Relaxed point defects in ZrIrSn (P-62c)

Each is one defect in a periodic cell, named by the atoms that it adds and removes. Nearby atoms may have rearranged, and its site needn't be the most stable one. Unless it was free, the lattice is the bulk crystal's, which may come from another functional.

One interstitial O atom (Ir6OSn6Zr6), relaxed in r2SCAN with the lattice free:
19
Lattice="3.6366 -6.2988 0 3.6366 6.2988 0 0 -0.0001 7.7343" pbc="T T T"
Sn 1.924 0.052 0.032
Sn 6.292 1.666 0.032
Sn 2.711 4.642 0.032
Ir 3.642 -2.08 0.373
Ir 3.642 -6.279 1.942
Zr 4.393 0.163 1.932
Zr 1.573 2.448 1.932
Zr 4.962 3.748 1.932
Ir 3.642 -2.08 3.243
Sn 2.679 -4.584 3.841
Sn 6.293 -1.662 3.841
Sn 1.955 0.007 3.841
Ir 3.642 2.12 4.189
Ir 3.642 -6.279 5.797
Zr 4.978 -3.742 5.791
Zr 1.535 -2.406 5.791
Zr 4.414 -0.092 5.791
O 3.642 -2.08 6.025
Ir 3.642 2.12 7.381
